Relaxed structures from a DFT study of these cases:
- an inhibitor layer of (dimethylamino)trimethylsilane (bound by SiMe3(NMe2) + H* → SiC3H9* + C2H7N) on a disordered RuO2 layer on Ru(0001), with 3.8 OH per nm² (a model of ruthenium's native oxide)
- a full inhibitor layer of (dimethylamino)trimethylsilane (bound by SiMe3(NMe2) + H* → SiC3H9* + C2H7N) on a disordered RuO2 layer on Ru(0001), with 3.8 OH per nm² (a model of ruthenium's native oxide)

They can include metastable forms and reference structures, such as a clean host or a free molecule. Learned potentials proposed many of the starting structures, and made any amorphous part.

A slab (H6O35Ru91, net moment 3.9 μB), relaxed in r2SCAN+rVV10 with the first 25 atoms held:
132
Lattice="13.485 0 0 -6.7425 11.6784 0 0 0 25" pbc="T T F"
Ru 1.348 0.779 6
Ru 4.045 0.779 6
Ru 6.742 0.779 6
Ru 9.439 0.779 6
Ru 12.136 0.779 6
Ru 0 3.114 6
Ru 2.697 3.114 6
Ru 5.394 3.114 6
Ru 8.091 3.114 6
Ru 10.788 3.114 6
Ru -1.349 5.45 6
Ru 1.348 5.45 6
Ru 4.045 5.45 6
Ru 6.742 5.45 6
Ru 9.439 5.45 6
Ru -2.697 7.786 6
Ru 0 7.786 6
Ru 2.697 7.786 6
Ru 5.394 7.786 6
Ru 8.091 7.786 6
Ru -4.046 10.121 6
Ru -1.349 10.121 6
Ru 1.348 10.121 6
Ru 4.045 10.121 6
Ru 6.742 10.121 6
Ru 5.387 1.56 8.03
Ru 1.338 3.899 8.026
Ru 4.035 3.902 8.04
Ru 9.432 3.879 8.013
Ru -2.68 6.225 8.022
Ru -0.018 6.244 8.035
Ru -4.043 8.545 8.04
Ru -1.345 8.57 8.05
Ru 1.354 8.567 8.036
Ru 6.744 8.559 8.016
Ru -5.373 10.916 8.038
Ru -2.701 10.889 8.039
Ru 0.005 1.538 8.068
Ru 8.098 1.547 8.066
Ru 10.782 1.544 8.072
Ru 2.667 1.565 8.073
Ru -1.359 3.895 8.057
Ru 6.745 3.881 8.062
Ru 2.73 6.236 8.053
Ru 5.411 6.208 8.074
Ru 8.074 6.237 8.054
Ru 4.073 8.59 8.067
Ru -0.001 10.893 8.06
Ru 2.714 10.888 8.103
Ru 5.393 10.913 8.069
Ru 9.44 5.419 10.035
Ru 1.345 5.528 10.029
Ru 6.683 0.755 10.113
Ru 4.034 0.871 10.102
Ru 5.384 3.088 10.106
Ru 8.095 3.058 10.114
Ru 10.742 3.092 10.057
Ru -0.031 3.188 10.075
Ru 2.604 3.17 10.136
Ru 6.775 5.36 10.147
Ru -2.687 7.738 10.086
Ru 5.43 7.696 10.144
Ru -0.015 7.797 10.114
Ru 2.777 7.793 10.101
Ru 8.167 7.78 10.126
Ru 1.251 10.029 10.147
Ru -3.992 10.065 10.104
Ru 6.825 10.253 10.063
Ru 1.31 0.83 10.218
Ru 12.167 0.811 10.182
Ru 9.433 0.851 10.201
Ru -1.302 5.44 10.168
Ru 4.103 5.455 10.159
Ru -1.3 10.127 10.158
Ru 4.257 10.05 10.284
O 2.611 10.768 11.384
O -0.591 4.278 11.769
O -2.717 9.888 11.818
O 6.575 0.574 12.037
O 3.989 1.312 11.978
O 8.878 2.186 11.951
O 9.505 5.117 11.953
O 1.193 6.093 11.997
O 5.699 7.388 12.044
O 2.242 3.472 12.103
O 8.461 7.66 12.121
O 2.993 7.961 12.073
O 11.895 1.108 12.203
Ru 6.824 8.925 12.243
O 5.082 9.958 12.234
O 1.296 1.015 12.252
Ru 4.113 3.272 12.344
O 6.885 4.801 12.284
Ru -3.915 11.507 12.346
O 4.159 5.29 12.4
Ru 6.525 11.359 12.379
Ru 6.853 2.473 12.458
Ru -2.99 8.043 12.629
Ru -2.15 5.511 12.71
Ru -0.271 7.497 12.678
Ru 1.695 9.373 12.666
Ru -0.801 10.443 12.787
O -5.399 10.26 12.908
Ru 0.861 4.555 13.151
O 10.996 3.684 13.313
Ru 8.251 5.872 13.253
Ru 2.669 6.451 13.253
Ru 5.791 5.987 13.484
O 5.334 2.749 13.558
O -1.428 8.707 13.591
Ru 12.061 2.097 13.815
Ru 9.311 2.793 13.773
O -0.539 5.835 13.786
O -3.39 6.547 13.817
O 1.305 7.833 13.821
O 0.77 10.563 13.794
O -2.446 11.257 13.859
O 0.116 3.018 14.023
H 4.541 0.472 14.149
H 7.741 0.775 14.122
O 7.645 1.745 14.229
O 8.43 4.296 14.339
O 7.135 7.058 14.313
O 12.901 0.299 14.384
O 4.282 6.987 14.424
O 2.274 4.912 14.598
H 5.494 11.43 14.822
O 10.537 1.915 14.882
H 6.387 4.175 15.02
O 5.668 4.826 14.987
H 4.227 6.593 15.307
H 1.846 5.23 15.404
